Relaxed point defects in PISe2Zn4 (I-42m)

Each is one defect in a periodic cell, named by the atoms that it adds and removes. Nearby atoms may have rearranged, and its site needn't be the most stable one. Unless it was free, the lattice is the bulk crystal's, which may come from another functional.

One I vacancy (I5P6Se12Zn24, charge +1), relaxed in r2SCAN:
47
Lattice="2.8889 -8.6666 -5.7476 2.8889 8.6666 -5.7476 8.6666 -2.8889 5.7476" pbc="T T T"
Se 5.784 -2.885 -8.642
Zn 7.578 -1.789 -7.409
Zn 3.986 1.794 -7.427
Zn 4.137 -4.129 -7.247
P 2.918 -2.866 -5.785
P 8.642 2.862 -5.766
I 5.777 -5.784 -5.747
P 8.643 -2.861 -5.734
P 2.916 2.855 -5.747
Zn 4.104 -7.454 -4.275
Zn 7.426 -4.127 -4.27
Zn 13.248 -4.11 -4.285
Zn 9.907 -1.638 -4.282
Zn 4.13 4.114 -4.279
Zn 3.983 -1.802 -4.102
Zn 7.566 1.787 -4.098
Se 5.77 -8.65 -2.873
Se 2.902 -5.775 -2.894
Se 8.662 -5.769 -2.882
Se 5.781 -2.889 -2.871
Se 11.568 -2.897 -2.899
Se 2.905 0.01 -2.89
Se 8.666 -0.01 -2.873
Se 5.774 2.886 -2.865
Se 8.66 5.771 -2.875
Zn 7.023 -7 -1.49
Zn 4.536 -4.541 -1.477
Zn 10.322 -4.542 -1.506
Zn 1.213 -1.216 -1.526
Zn 6.98 -1.211 -1.494
Zn 4.563 1.216 -1.485
Zn 10.358 1.22 -1.492
Zn 7.001 4.567 -1.472
I 8.673 -8.662 -0.015
I 2.886 -2.883 0.004
I 8.665 -2.898 -0.009
P 5.778 0.004 0.007
I 8.67 2.879 -0.001
Zn 10.337 -6.981 1.461
Zn 6.979 -4.559 1.48
Zn 4.569 -1.217 1.506
Zn 10.314 -1.234 1.476
Zn 6.996 1.218 1.506
Se 8.666 -5.783 2.853
Se 8.681 0.005 2.868
Zn 7.458 -1.671 4.222
P 8.675 -2.885 5.719

One I vacancy (I5P6Se12Zn24, charge -1), relaxed in r2SCAN:
47
Lattice="2.8889 -8.6666 -5.7476 2.8889 8.6666 -5.7476 8.6666 -2.8889 5.7476" pbc="T T T"
Se 5.762 -2.879 -8.638
Se 8.621 -0.01 -8.621
Se 5.745 2.807 -8.473
Zn 7.445 -1.702 -7.292
Zn 4.069 -4.068 -7.236
Zn 4.371 1.021 -6.538
I 5.759 -5.789 -5.759
P 2.961 2.777 -5.776
I 5.764 5.772 -5.753
P 2.964 -2.801 -5.704
P 8.635 -2.848 -5.728
Zn 4.357 -1 -5.052
Zn 4.07 4.079 -4.267
Zn 4.027 -7.385 -4.22
Zn 7.392 -4.064 -4.227
Zn 13.177 -4.063 -4.24
Zn 9.929 -1.682 -4.232
Zn 7.483 1.744 -4.197
Se 5.714 -2.795 -3.015
Se 2.881 0.002 -2.964
Se 8.603 -5.796 -2.901
Se 8.649 -0.002 -2.9
Se 5.756 2.875 -2.864
Se 8.65 5.762 -2.881
Se 11.551 -2.908 -2.816
Zn 4.607 -4.513 -1.629
Zn 6.931 -1.27 -1.554
Zn 10.449 1.114 -1.561
Zn 6.973 -7.035 -1.487
Zn 10.342 -4.66 -1.547
Zn 1.242 -1.16 -1.534
Zn 4.487 1.163 -1.536
Zn 6.964 4.569 -1.484
P 11.551 -11.549 -0.002
I 8.69 -8.625 0.033
P 5.735 -5.767 -0.043
I 8.642 -2.893 -0.014
P 5.747 -0.019 -0.03
I 8.68 2.853 -0.037
Zn 7.007 -4.587 1.469
Zn 4.526 -1.235 1.48
Zn 10.335 -1.149 1.548
Zn 6.946 1.219 1.467
Zn 10.528 -6.959 1.621
Se 8.69 -5.779 2.87
Se 8.616 0.032 2.884
Zn 7.424 -1.666 4.259

One Se vacancy (I6P6Se11Zn24, charge +2), relaxed in r2SCAN:
47
Lattice="2.8889 -8.6666 -5.7476 2.8889 8.6666 -5.7476 8.6666 -2.8889 5.7476" pbc="T T T"
Se 5.78 -2.935 -8.632
Se 8.737 -0.063 -8.561
Zn 4.091 -4.133 -7.27
Zn 7.418 -1.735 -7.26
Zn 3.683 1.243 -6.926
P 8.663 -2.895 -5.755
P 2.942 -2.841 -5.778
I 5.781 0.02 -5.8
I 5.769 5.753 -5.766
I 5.749 -5.774 -5.694
I 11.57 -0.013 -5.715
P 8.69 2.854 -5.729
Zn 4.539 -7.869 -4.575
Zn 13.261 -4.187 -4.253
Zn 9.826 -1.645 -4.258
Zn 7.485 -4.118 -4.244
Zn 4.068 -1.615 -4.215
Zn 7.392 1.715 -4.232
Zn 4.151 4.058 -4.215
Se 11.518 -2.945 -2.96
Se 8.66 -5.786 -2.883
Se 5.835 -2.791 -2.922
Se 2.862 0.039 -2.876
Se 8.659 0.036 -2.913
Se 5.786 2.891 -2.832
Se 11.512 2.897 -2.827
Se 8.689 5.76 -2.849
Zn 7.021 -6.966 -1.522
Zn 10.322 -4.569 -1.537
Zn 1.212 -1.194 -1.54
Zn 7.038 -1.138 -1.5
Zn 4.556 1.22 -1.492
Zn 10.282 1.183 -1.502
Zn 7.021 4.555 -1.471
Zn 4.99 -4.106 -1.162
I 8.667 -2.886 -0.003
P 5.764 0 0.002
P 11.535 0.042 0.019
I 8.671 2.868 0.01
P 11.515 5.749 -0.016
Zn 9.92 -6.593 1.134
Zn 6.985 -4.549 1.526
Zn 4.632 -1.253 1.526
Zn 10.292 -1.177 1.511
Zn 6.985 1.219 1.486
Se 8.642 0.017 2.882
Zn 7.479 -1.65 4.22

One Se vacancy (I6P6Se11Zn24, charge -2), relaxed in r2SCAN:
47
Lattice="2.8889 -8.6666 -5.7476 2.8889 8.6666 -5.7476 8.6666 -2.8889 5.7476" pbc="T T T"
Se 8.639 -0.064 -8.661
Se 5.728 -2.872 -8.59
Zn 3.969 2.355 -7.896
Zn 4.066 -4.121 -7.187
Zn 7.429 -1.642 -7.206
I 5.895 -5.776 -5.857
P 8.687 -2.891 -5.754
I 5.7 -0.009 -5.776
I 11.472 -0.02 -5.829
P 2.958 2.898 -5.812
P 2.963 -8.361 -5.522
P 2.782 -3.166 -5.524
Zn 7.474 -4.106 -4.257
Zn 7.445 1.602 -4.343
Zn 4.108 4.183 -4.302
Zn 4.103 -1.784 -4.243
Zn 9.923 -1.736 -4.214
Zn 13.267 -3.933 -4.145
Zn 4.03 -6.892 -3.89
Se 8.662 -5.821 -2.855
Se 5.804 -2.952 -2.863
Se 2.902 -0.019 -2.871
Se 8.708 0.014 -2.878
Se 5.812 2.897 -2.927
Se 11.532 -2.901 -2.729
Zn 4.66 -5.226 -2.172
Zn 4.619 1.209 -1.557
Zn 10.343 -10.33 -1.452
Zn 6.915 -7.076 -1.507
Zn 7.02 -1.243 -1.541
Zn 6.998 4.572 -1.534
Zn 10.356 1.34 -1.448
Zn 10.342 -4.734 -1.345
Zn 1.184 -1.049 -1.309
P 5.685 -5.753 -0.087
I 2.892 -2.896 -0.068
I 8.682 -2.923 0.012
P 5.804 -0.026 -0.023
I 8.668 2.97 0.061
Zn 10.427 -1.229 1.441
Zn 6.946 -4.622 1.477
Zn 4.527 -1.246 1.464
Zn 7.002 1.196 1.503
Zn 10.37 -7.491 1.908
Se 8.702 -0.029 2.843
Se 5.802 -2.885 2.865
Se 8.643 -5.608 2.978

One Se vacancy (I6P6Se11Zn24, charge -1, atomic moments summing to 0.6 μB), relaxed in r2SCAN:
47
Lattice="2.8889 -8.6666 -5.7476 2.8889 8.6666 -5.7476 8.6666 -2.8889 5.7476" pbc="T T T"
Se 5.738 -2.863 -8.595
Se 8.633 0.001 -8.619
Zn 4.088 2.278 -7.802
Zn 4.095 -4.127 -7.196
Zn 7.412 -1.625 -7.196
I 5.849 -5.803 -5.78
P 8.677 -2.884 -5.757
I 5.687 0.015 -5.786
P 2.964 2.942 -5.835
P 8.582 2.869 -5.832
I 11.527 -0.019 -5.744
P 2.945 -8.438 -5.565
P 2.824 -3.112 -5.562
Zn 7.47 -4.107 -4.257
Zn 7.429 1.586 -4.324
Zn 4.113 4.202 -4.296
Zn 13.234 -3.973 -4.171
Zn 4.118 -1.748 -4.248
Zn 9.904 -1.731 -4.212
Zn 4.012 -7.031 -3.936
Se 8.691 -5.807 -2.859
Se 5.764 -2.993 -2.864
Se 2.896 -0.017 -2.878
Se 8.66 -0.015 -2.869
Se 5.792 2.898 -2.924
Se 11.556 -2.859 -2.751
Zn 4.559 -5.166 -2.065
Zn 4.607 1.205 -1.553
Zn 7.006 -7.047 -1.485
Zn 6.977 -1.273 -1.516
Zn 10.305 1.309 -1.481
Zn 6.988 4.571 -1.533
Zn 10.353 -4.691 -1.359
Zn 1.204 -1.102 -1.345
I 2.908 -2.9 -0.07
I 8.681 -2.911 0.012
P 5.789 -0.016 -0.011
I 8.663 2.955 0.04
Zn 6.931 -4.578 1.444
Zn 10.455 -1.221 1.425
Zn 4.507 -1.219 1.47
Zn 7.018 1.189 1.504
Zn 10.397 -7.372 1.847
Se 8.724 -0.027 2.839
Se 8.649 -5.68 2.927
Se 5.79 -2.869 2.867
Zn 7.471 -1.658 4.28

One P vacancy (I6P5Se12Zn24, charge +3), relaxed in r2SCAN:
47
Lattice="2.8889 -8.6666 -5.7476 2.8889 8.6666 -5.7476 8.6666 -2.8889 5.7476" pbc="T T T"
Se 8.743 -0.084 -8.553
Se 5.715 2.951 -8.56
Se 5.835 -2.963 -8.545
Zn 4.106 -4.137 -7.159
Zn 4.141 1.632 -7.163
Zn 7.424 -1.653 -7.149
P 2.896 2.888 -5.75
P 8.654 2.87 -5.776
I 5.724 -5.865 -5.728
P 2.89 -2.859 -5.746
P 8.628 -2.928 -5.713
I 11.63 -0.122 -5.735
I 5.802 0.01 -5.746
I 5.672 5.862 -5.738
Zn 4.183 -1.672 -4.292
Zn 7.429 -4.118 -4.188
Zn 9.806 -1.688 -4.234
Zn 7.465 1.685 -4.238
Zn 4.105 4.042 -4.232
Zn 4.539 -7.038 -3.7
Zn 12.794 -4.545 -3.72
Se 11.487 2.81 -2.963
Se 8.578 5.704 -2.96
Se 8.679 -5.787 -2.862
Se 5.77 -2.877 -2.855
Se 8.674 0.014 -2.89
Se 2.965 0.07 -2.933
Se 5.792 2.897 -2.875
Se 11.498 -2.833 -2.809
Zn 1.632 -1.638 -2.063
Zn 4.565 -4.487 -1.454
Zn 7.003 -1.195 -1.536
Zn 4.633 1.237 -1.49
Zn 10.342 1.154 -1.509
Zn 6.928 4.56 -1.479
Zn 7.076 -7.003 -1.447
Zn 10.268 -4.547 -1.441
I 8.645 -2.874 0.011
P 5.838 0.026 -0.009
I 8.762 2.98 -0.044
Zn 10.336 -7.027 1.41
Zn 7.009 -4.541 1.394
Zn 10.319 -1.254 1.416
Zn 4.563 -1.201 1.399
Zn 7.022 1.316 1.445
Se 8.735 0.06 2.81
Zn 7.02 -1.262 3.684

One P vacancy (I6P5Se12Zn24, charge -3), relaxed in r2SCAN:
47
Lattice="2.8889 -8.6666 -5.7476 2.8889 8.6666 -5.7476 8.6666 -2.8889 5.7476" pbc="T T T"
Se 5.773 -2.83 -8.652
Se 8.762 -0.113 -8.564
Zn 4.155 -4.085 -7.301
Zn 7.486 -1.794 -7.274
Zn 4.108 1.811 -7.287
I 5.804 0 -5.803
I 5.777 -5.811 -5.694
P 2.898 -2.91 -5.747
P 8.696 -2.922 -5.701
Zn 4.046 -8.354 -4.581
Zn 13.242 -3.204 -4.494
Zn 7.449 -4.187 -4.262
Zn 4.144 -1.672 -4.289
Zn 7.423 1.698 -4.278
Zn 9.865 -1.6 -4.24
Zn 4.08 4.195 -4.228
Se 2.882 -5.8 -2.963
Se 3.021 0.08 -2.97
Se 8.6 5.671 -2.96
Se 8.69 -5.831 -2.862
Se 5.787 -2.915 -2.876
Se 8.626 0.057 -2.866
Se 5.777 2.916 -2.882
Se 11.435 -2.784 -2.766
Zn 7.033 -7.085 -1.471
Zn 4.447 -4.607 -1.535
Zn 10.331 -4.567 -1.474
Zn 6.974 -1.223 -1.504
Zn 4.589 1.265 -1.483
Zn 10.353 1.315 -1.509
Zn 7.025 4.526 -1.471
Zn 1.198 -0.324 -1.256
P 5.758 -5.803 -0.072
I 2.837 -2.872 -0.094
I 8.702 -8.687 0.014
I 8.643 -2.884 0.042
P 5.782 -0.001 0.017
P 11.552 0.07 0.001
I 8.679 2.899 0.073
Zn 6.969 -4.672 1.496
Zn 4.541 -1.294 1.462
Zn 10.35 -1.097 1.546
Zn 7.109 1.133 1.525
Zn 10.294 -6.961 1.555
Se 8.664 -5.713 2.898
Se 8.684 -0.041 2.972
Zn 7.497 -2.647 4.579

One P vacancy (I6P5Se12Zn24, charge +2, atomic moments summing to 0.5 μB), loosely relaxed in r2SCAN:
47
Lattice="2.8889 -8.6666 -5.7476 2.8889 8.6666 -5.7476 8.6666 -2.8889 5.7476" pbc="T T T"
Se 5.862 -2.976 -8.553
Se 5.719 2.95 -8.574
Se 8.755 -0.079 -8.548
Zn 4.102 -4.119 -7.197
Zn 7.423 -1.648 -7.155
Zn 4.149 1.645 -7.164
I 5.723 -5.858 -5.722
P 8.632 -2.92 -5.718
I 11.659 -0.081 -5.712
I 5.786 -0.008 -5.748
I 5.676 5.843 -5.669
Zn 9.815 -1.653 -4.264
Zn 7.47 1.66 -4.259
Zn 7.425 -4.105 -4.191
Zn 4.092 -1.681 -4.215
Zn 4.133 4.035 -4.247
Zn 4.54 -7.043 -3.703
Zn 12.721 -4.616 -3.613
Se 8.664 -5.786 -2.872
Se 5.762 -2.894 -2.855
Se 8.644 -0.006 -2.884
Se 2.944 0.14 -2.912
Se 5.821 2.892 -2.88
Se 11.387 2.857 -2.924
Se 8.578 5.722 -2.942
Se 11.489 -2.795 -2.819
Zn 1.963 -1.968 -2.337
Zn 10.27 -4.529 -1.479
Zn 6.985 -1.226 -1.523
Zn 4.639 1.228 -1.519
Zn 10.332 1.153 -1.533
Zn 6.932 4.563 -1.482
Zn 7.082 -7.005 -1.434
Zn 4.523 -4.477 -1.434
P 5.752 -5.793 -0.042
P 11.564 -5.721 -0.043
I 8.637 -2.88 0.023
P 5.825 0.026 -0.011
P 11.557 0.012 -0.015
I 8.748 2.977 -0.016
Zn 6.969 -4.544 1.407
Zn 4.556 -1.208 1.402
Zn 10.332 -1.239 1.417
Zn 7.019 1.314 1.439
Zn 10.384 -6.854 1.534
Se 8.723 0.058 2.803
Zn 7.003 -1.239 3.71

One P vacancy (I6P5Se12Zn24, charge -2, atomic moments summing to 0.6 μB), relaxed in r2SCAN:
47
Lattice="2.8889 -8.6666 -5.7476 2.8889 8.6666 -5.7476 8.6666 -2.8889 5.7476" pbc="T T T"
Se 5.729 -2.773 -8.657
Zn 4.105 -4.081 -7.303
Zn 7.481 -1.709 -7.295
Zn 4.115 1.833 -7.282
I 5.799 0.03 -5.799
I 5.728 -5.823 -5.731
P 8.662 -2.88 -5.727
Zn 3.887 -8.43 -4.853
Zn 7.428 -4.172 -4.296
Zn 4.154 -1.677 -4.309
Zn 9.858 -1.565 -4.272
Zn 7.413 1.732 -4.276
Zn 4.091 4.242 -4.255
Zn 13.221 -3.599 -4.157
Se 5.761 -8.734 -2.958
Se 2.885 -5.834 -2.99
Se 3.053 0.108 -3.004
Se 8.659 -5.817 -2.881
Se 5.786 -2.904 -2.891
Se 8.631 0.089 -2.871
Se 5.77 2.966 -2.872
Se 8.766 5.732 -2.765
Se 11.395 -2.771 -2.735
Zn 4.471 -4.625 -1.58
Zn 1.236 -0.669 -1.56
Zn 6.978 -7.075 -1.514
Zn 10.27 -4.556 -1.452
Zn 6.977 -1.208 -1.513
Zn 10.354 1.34 -1.517
Zn 7.028 4.585 -1.476
Zn 4.592 1.294 -1.446
Zn 10.568 5.848 -0.806
P 5.768 -5.767 -0.054
I 2.895 -2.836 -0.059
I 8.709 -8.72 -0.029
P 11.545 -5.781 -0.008
I 8.635 -2.846 0.049
P 5.8 0.004 0.03
P 11.557 0.108 -0.007
I 8.67 2.921 0.08
Zn 10.326 -7.001 1.527
Zn 6.967 -4.599 1.518
Zn 10.342 -1.059 1.529
Zn 4.634 -1.268 1.565
Zn 7.104 1.133 1.558
Se 8.711 -5.688 2.879
Se 8.693 -0.045 2.981

One Zn vacancy (I6P6Se12Zn23, charge -2), relaxed in r2SCAN:
47
Lattice="2.8889 -8.6666 -5.7476 2.8889 8.6666 -5.7476 8.6666 -2.8889 5.7476" pbc="T T T"
Se 5.787 -2.87 -8.605
Zn 7.567 -1.641 -7.307
Zn 4.134 1.784 -7.298
Zn 4.155 -4.14 -7.206
I 5.771 -0.004 -5.756
I 5.73 -5.824 -5.698
P 8.668 -2.896 -5.741
I 11.556 -0.004 -5.735
P 2.884 2.898 -5.737
I 5.777 5.781 -5.735
P 3.087 -8.466 -5.642
Zn 7.389 -4.169 -4.332
Zn 13.377 -3.98 -4.294
Zn 4.1 -1.673 -4.256
Zn 9.921 -1.684 -4.26
Zn 7.431 1.661 -4.279
Zn 4.101 4.154 -4.252
Se 5.761 -8.664 -2.938
Se 2.888 -5.799 -2.933
Se 8.646 -5.789 -2.882
Se 5.769 -2.909 -2.879
Se 11.583 -2.876 -2.87
Se 2.882 -0.013 -2.874
Se 8.662 -0.006 -2.884
Se 5.771 2.881 -2.874
Se 11.531 2.894 -2.884
Se 8.669 5.751 -2.891
Zn 6.936 -7.095 -1.533
Zn 4.453 -4.613 -1.532
Zn 10.364 -4.575 -1.548
Zn 6.973 -1.227 -1.518
Zn 1.077 -1.148 -1.461
Zn 10.332 1.226 -1.497
Zn 6.994 4.559 -1.505
Zn 4.502 1.26 -1.444
P 5.76 -5.791 -0.044
P 11.542 -5.785 -0.006
I 8.676 -2.897 -0.001
P 5.772 -0.007 -0.007
I 8.685 2.906 0.015
Zn 6.963 -4.593 1.481
Zn 10.349 -1.201 1.53
Zn 6.996 1.211 1.498
Zn 10.377 -7.015 1.557
Zn 4.548 -1.176 1.556
Se 8.656 -0.005 2.883
Zn 7.515 -1.82 4.278

One Zn vacancy (I6P6Se12Zn23, charge -1, atomic moments summing to 0.5 μB), relaxed in r2SCAN:
47
Lattice="2.8889 -8.6666 -5.7476 2.8889 8.6666 -5.7476 8.6666 -2.8889 5.7476" pbc="T T T"
Se 5.818 -2.873 -8.555
Zn 7.595 -1.62 -7.261
Zn 4.156 1.808 -7.259
Zn 4.173 -4.135 -7.166
I 5.685 -5.884 -5.698
P 8.665 -2.917 -5.718
I 5.781 0.007 -5.747
I 11.557 -0.01 -5.747
P 2.886 2.921 -5.722
Zn 7.372 -4.179 -4.309
Zn 4.124 -1.672 -4.267
Zn 9.909 -1.685 -4.251
Zn 7.44 1.666 -4.274
Zn 4.109 4.155 -4.235
Zn 13.325 -4.022 -4.089
Se 5.738 -8.668 -2.955
Se 2.883 -5.833 -2.96
Se 8.644 -5.785 -2.877
Se 5.764 -2.912 -2.875
Se 2.909 0.01 -2.882
Se 8.672 0.003 -2.881
Se 5.787 2.898 -2.871
Se 11.573 -2.851 -2.824
Zn 6.919 -7.077 -1.56
Zn 4.474 -4.651 -1.569
Zn 10.339 -4.571 -1.522
Zn 1.27 -1.245 -1.544
Zn 6.98 -1.222 -1.528
Zn 10.334 1.233 -1.491
Zn 7.001 4.568 -1.495
Zn 4.534 1.283 -1.443
P 11.468 5.684 -0.114
P 5.766 -5.79 -0.042
P 11.541 -5.775 0
I 2.894 -2.884 -0.003
I 8.668 -2.887 0.003
P 5.792 0.007 -0.012
I 8.72 2.947 0.043
Zn 6.979 -4.58 1.465
Zn 10.341 -1.208 1.508
Zn 4.555 -1.148 1.547
Zn 6.993 1.24 1.494
Zn 10.397 -7.013 1.56
Se 5.781 -2.9 2.846
Se 8.655 -5.775 2.856
Se 8.678 0.028 2.878
Zn 7.422 -1.631 4.2

One interstitial I atom (I7P6Se12Zn24, charge +1), loosely relaxed in r2SCAN:
49
Lattice="2.8889 -8.6666 -5.7476 2.8889 8.6666 -5.7476 8.6666 -2.8889 5.7476" pbc="T T T"
Se 5.77 -2.867 -8.642
Zn 4.163 -4.073 -7.252
Zn 7.496 -1.662 -7.3
Zn 4.061 1.706 -7.343
I 5.82 -0.056 -5.866
I 5.803 -5.837 -5.8
P 2.911 -2.902 -5.755
P 8.697 -2.908 -5.82
I 11.583 -0.034 -5.752
P 8.685 2.832 -5.764
P 2.902 8.647 -5.749
I 5.84 5.613 -5.604
Zn 4.145 -7.485 -4.261
Zn 7.569 -4.188 -4.326
Zn 13.199 -4.096 -4.263
Zn 9.885 -1.686 -4.312
Zn 7.383 1.635 -4.334
Zn 4.288 -1.981 -4.229
Zn 4.039 4.118 -4.225
I 2.923 1.012 -4.01
Se 8.616 -0.02 -2.975
Se 5.833 -8.675 -2.915
Se 2.916 -5.802 -2.905
Se 5.951 -3.06 -2.891
Se 11.536 -2.879 -2.897
Se 5.799 2.89 -2.895
Se 8.689 -5.748 -2.827
Se 3.357 -0.752 -2.224
Zn 10.214 1.356 -1.753
Zn 6.982 -1.243 -1.588
Zn 7.024 4.571 -1.572
Zn 7.024 -7.033 -1.508
Zn 4.605 -4.638 -1.53
Zn 10.396 -4.525 -1.488
Zn 1.149 -1.413 -1.375
Zn 4.814 1.316 -1.306
P 11.496 0.218 -0.197
I 8.582 -2.894 -0.1
I 8.655 2.919 -0.037
P 5.962 -0.04 0.079
Zn 9.509 -0.505 0.843
Zn 10.371 -7.047 1.459
Zn 6.955 -4.552 1.457
Zn 4.611 -1.224 1.492
Zn 6.972 1.303 1.6
Se 8.693 -5.747 2.758
Se 5.821 -2.897 2.848
Se 8.583 0.097 2.948
Zn 7.453 -1.727 4.242

One interstitial I atom (I7P6Se12Zn24, charge -1), loosely relaxed in r2SCAN:
49
Lattice="2.8889 -8.6666 -5.7476 2.8889 8.6666 -5.7476 8.6666 -2.8889 5.7476" pbc="T T T"
P 5.78 -0.06 -11.436
Se 8.663 0.029 -8.56
Se 5.823 2.907 -8.555
Se 6.002 -2.762 -8.352
Zn 4.037 -4.073 -7.408
Zn 7.646 -1.586 -6.999
Zn 4.193 1.866 -7.014
P 2.946 -2.898 -5.78
I 5.741 -5.772 -5.702
I 11.566 -0.016 -5.68
P 8.779 -3.001 -5.633
I 5.824 0.04 -5.62
P 8.601 2.908 -5.605
Zn 3.901 4.332 -4.251
Zn 4.098 -7.436 -4.223
Zn 7.431 -4.16 -4.189
Zn 10.127 -1.882 -4.21
Zn 4.114 -1.675 -4.248
I 11.621 -5.76 -4.131
Zn 7.487 1.734 -3.987
Zn 13.478 -3.927 -3.904
Se 8.747 -0.291 -3.012
Se 5.467 2.962 -3.016
Se 2.87 -0.019 -2.871
Se 5.775 -2.888 -2.837
Se 8.48 -5.849 -2.729
Se 11.738 -2.704 -2.604
Zn 10.434 1.009 -1.72
Zn 6.728 4.655 -1.716
Zn 10.403 -4.628 -1.594
Zn 1.236 -1.252 -1.468
Zn 7.079 -1.242 -1.479
Zn 4.496 1.303 -1.514
I 8.459 2.714 -1.515
Zn 10.218 -10.476 -1.382
Zn 6.868 -6.989 -1.353
Zn 4.608 -4.544 -1.44
P 5.807 0.079 -0.091
I 2.893 -2.857 0.025
I 8.65 -2.947 0.036
P 11.43 0.105 0.088
Zn 4.556 -1.064 1.436
Zn 10.452 -7.011 1.472
Zn 10.259 -1.26 1.516
Zn 6.965 -4.577 1.651
Zn 6.854 1.068 1.67
Se 8.821 -5.828 2.829
Se 5.662 -2.741 2.813
Se 8.58 -0.232 3.007

One interstitial Se atom (I6P6Se13Zn24, charge -2), loosely relaxed in r2SCAN:
49
Lattice="2.8889 -8.6666 -5.7476 2.8889 8.6666 -5.7476 8.6666 -2.8889 5.7476" pbc="T T T"
Se 5.776 -2.941 -8.765
Zn 3.994 1.795 -7.705
Zn 4.134 -4.199 -7.369
Zn 7.388 -1.62 -7.41
P 8.672 -2.831 -5.967
I 5.811 -5.778 -5.835
I 5.741 -0.013 -5.843
I 11.73 -0.143 -4.512
Zn 3.996 -7.331 -4.353
Zn 13.162 -4.171 -4.364
Zn 7.42 -3.914 -4.411
Zn 4.116 -1.691 -4.363
Zn 4.159 4.109 -4.441
Zn 7.436 1.593 -4.329
Zn 9.762 -1.845 -4.232
Se 5.551 -8.613 -3.045
Se 8.515 -5.543 -3.05
Se 5.758 2.836 -2.976
Se 8.723 5.514 -3.012
Se 11.477 -3.129 -2.875
Se 5.774 -2.846 -2.921
Se 8.557 -0.074 -2.88
Se 2.945 -0.044 -2.939
Se 3.152 -5.671 -2.787
Se 8.767 -8.596 -1.924
Zn 6.958 -7.069 -1.644
Zn 10.338 1.197 -1.623
Zn 7.025 4.477 -1.59
Zn 10.207 -4.707 -1.516
Zn 6.921 -1.203 -1.48
Zn 4.598 1.187 -1.544
Zn 4.769 -4.525 -1.389
Zn 1.279 -1.114 -1.426
P 11.648 -0.032 -0.209
P 11.58 -5.855 -0.1
I 8.637 2.801 -0.075
P 11.468 -11.493 -0.043
P 5.914 -5.914 -0.003
I 2.968 -2.864 -0.01
I 8.67 -2.919 -0.03
P 5.749 0.003 0.017
Zn 10.541 -1.279 1.323
Zn 7.149 -4.734 1.477
Zn 10.571 -6.868 1.651
Zn 4.767 -1.032 1.84
Zn 6.865 1.059 1.751
Se 8.959 -0.132 2.692
Se 8.816 -5.69 2.971
Zn 7.426 -1.728 4.092

One interstitial Se atom (I6P6Se13Zn24, charge -1, atomic moments summing to 0.7 μB), loosely relaxed in r2SCAN:
49
Lattice="2.8889 -8.6666 -5.7476 2.8889 8.6666 -5.7476 8.6666 -2.8889 5.7476" pbc="T T T"
Se 5.774 -2.9 -8.739
Zn 7.42 -1.618 -7.396
Zn 4.166 1.636 -7.411
Zn 4.139 -4.166 -7.347
P 8.703 -2.806 -5.928
P 2.996 2.863 -5.896
I 5.803 -5.772 -5.82
I 5.769 -0.043 -5.793
P 8.768 2.733 -5.798
I 11.652 -0.095 -4.846
Zn 3.961 -7.344 -4.401
Zn 7.43 -3.93 -4.42
Zn 4.152 4.114 -4.364
Zn 13.176 -4.117 -4.35
Zn 4.098 -1.715 -4.309
Zn 7.444 1.617 -4.295
Zn 9.764 -1.808 -4.165
Se 5.535 -8.617 -3.087
Se 8.581 -5.54 -3.052
Se 8.706 5.5 -3.058
Se 5.787 -2.866 -2.906
Se 2.941 -0.042 -2.912
Se 5.78 2.853 -2.934
Se 3.049 -5.729 -2.818
Se 11.532 -3.031 -2.843
Se 8.583 -0.047 -2.838
Se 8.716 -8.623 -1.934
Zn 6.919 -7.022 -1.742
Zn 10.349 1.192 -1.56
Zn 7.053 4.503 -1.556
Zn 10.261 -4.661 -1.508
Zn 1.263 -1.161 -1.452
Zn 4.598 1.193 -1.525
Zn 4.711 -4.561 -1.442
Zn 6.945 -1.23 -1.445
P 11.573 -5.853 -0.069
I 2.955 -2.879 -0.022
I 8.691 -2.921 -0.013
P 5.77 0.013 0.046
I 8.659 2.828 -0.041
Zn 7.127 -4.758 1.424
Zn 10.533 -1.268 1.368
Zn 10.504 -6.899 1.641
Zn 4.67 -1.127 1.731
Zn 6.947 1.17 1.661
Se 8.922 -0.078 2.692
Se 8.764 -5.741 2.946
Zn 7.468 -1.77 3.958
P 8.561 -2.832 5.641

One interstitial P atom (I6P7Se12Zn24, charge +1), loosely relaxed in r2SCAN:
49
Lattice="2.8889 -8.6666 -5.7476 2.8889 8.6666 -5.7476 8.6666 -2.8889 5.7476" pbc="T T T"
Se 5.797 -2.725 -8.652
Se 5.659 2.903 -8.578
Zn 7.463 -1.554 -7.253
Zn 4.285 -3.952 -7.216
Zn 3.948 1.702 -7.163
I 5.764 -5.774 -5.782
P 8.642 -2.814 -5.771
P 8.558 2.822 -5.757
I 5.675 0.034 -5.731
I 5.764 5.73 -5.686
Zn 7.447 -4.082 -4.302
Zn 13.177 -3.992 -4.31
Zn 4.203 -1.823 -4.27
Zn 9.863 -1.618 -4.264
Zn 4.041 -7.389 -4.232
Zn 7.368 1.628 -4.241
Zn 4.103 4.2 -4.127
Se 8.618 -5.777 -2.955
Se 5.751 -8.594 -2.913
Se 5.813 -2.941 -2.872
Se 11.516 -2.847 -2.871
Se 8.693 0.05 -2.872
Se 5.763 2.935 -2.856
Se 3.091 -0.295 -2.678
Zn 10.37 1.452 -1.663
Zn 10.391 -4.667 -1.639
Zn 6.97 -6.955 -1.52
Zn 4.522 -4.583 -1.524
Zn 7.056 -1.214 -1.502
Zn 4.621 1.302 -1.452
Zn 6.989 4.666 -1.523
Zn 1.199 -1.313 -1.401
I 8.455 -3.319 -0.285
P 11.562 -11.481 -0.053
I 8.665 -8.646 -0.07
P 11.563 -5.786 -0.032
P 5.794 -0.018 -0.027
P 11.479 0.306 0.001
I 8.632 3.011 -0.049
P 9.517 -0.383 0.766
Zn 10.33 -7.023 1.433
Zn 6.904 1.32 1.418
Zn 6.828 -4.587 1.49
Zn 10.341 -2.274 1.538
Zn 4.52 -1.155 1.478
Se 8.696 -5.654 2.738
Se 5.779 -2.817 2.825
Se 8.674 0.306 2.868
Zn 7.471 -1.62 4.168
